Relaxed structures: PbO on WSe2

In the stack, the two sheets are strained by up to about 3% to share a cell.

The stack (O22Pb22Se36W18), relaxed in r2SCAN+rVV10:
98
Lattice="8.7774 0 0 3.6354 19.4283 0 0 0 23.4247" pbc="T T F"
Se 6.895 0.36 7.001
Se 1.244 1.439 7
Se 4.373 2.518 7
Se 7.501 3.598 7
Se 1.852 4.678 7.001
Se 4.979 5.758 7.001
Se 8.107 6.837 7.001
Se 2.457 7.916 7.003
Se 5.585 8.995 7.003
Se 8.713 10.073 7.003
Se 3.064 11.152 7.001
Se 6.191 12.232 6.998
Se 9.318 13.313 6.997
Se 3.669 14.393 6.998
Se 6.797 15.472 7.001
Se 9.925 16.551 7.003
Se 4.275 17.629 7.003
Se 7.403 18.709 7.002
W 8.774 -0.001 8.668
W 3.123 1.079 8.666
W 6.252 2.159 8.666
W 9.381 3.239 8.666
W 3.733 4.317 8.665
W 6.861 5.395 8.666
W 9.988 6.475 8.668
W 4.337 7.554 8.67
W 7.465 8.633 8.671
W 10.593 9.713 8.671
W 4.944 10.794 8.668
W 8.072 11.872 8.663
W 11.199 12.95 8.66
W 5.549 14.031 8.662
W 8.676 15.111 8.667
W 11.805 16.189 8.67
W 6.156 17.269 8.671
W 9.283 18.349 8.67
Se 6.893 0.366 10.332
Se 1.241 1.442 10.329
Se 4.369 2.518 10.333
Se 7.5 3.598 10.336
Se 1.855 4.677 10.334
Se 4.984 5.754 10.332
Se 8.108 6.833 10.335
Se 2.457 7.915 10.339
Se 5.584 8.995 10.341
Se 8.713 10.075 10.341
Se 3.065 11.157 10.336
Se 6.195 12.237 10.326
Se 9.321 13.311 10.319
Se 3.668 14.386 10.326
Se 6.796 15.467 10.337
Se 9.925 16.548 10.341
Se 4.276 17.629 10.341
Se 7.403 18.712 10.338
Pb 2.077 1.051 14.003
Pb 5.598 2.819 14
Pb 9.114 4.586 13.999
Pb 3.857 6.354 14
Pb 7.383 8.121 13.998
Pb 2.126 9.882 13.997
Pb 5.646 11.646 14.005
Pb 9.171 13.418 14.009
Pb 3.918 15.188 14.004
Pb 7.44 16.95 13.999
Pb 10.963 18.711 14.001
O 0.31 0.171 15.21
O 6.46 1.052 15.213
O 3.835 1.938 15.211
O 1.205 2.819 15.211
O 7.355 3.703 15.213
O 4.727 4.586 15.211
O 2.098 5.468 15.211
O 8.249 6.352 15.212
O 5.622 7.235 15.209
O 2.993 8.119 15.214
O 9.144 9.001 15.212
O 6.516 9.884 15.215
O 3.886 10.766 15.213
O 10.04 11.649 15.214
O 7.409 12.533 15.211
O 4.783 13.417 15.214
O 10.935 14.301 15.212
O 8.305 15.185 15.215
O 5.681 16.066 15.213
O 11.828 16.95 15.216
O 9.2 17.833 15.211
O 6.574 18.714 15.215
Pb 4.699 0.17 16.425
Pb 8.221 1.936 16.425
Pb 2.966 3.703 16.424
Pb 6.488 5.469 16.424
Pb 10.01 7.235 16.425
Pb 4.755 9.001 16.425
Pb 8.278 10.767 16.425
Pb 3.022 12.533 16.425
Pb 6.545 14.3 16.426
Pb 10.067 16.067 16.425
Pb 4.812 17.832 16.425
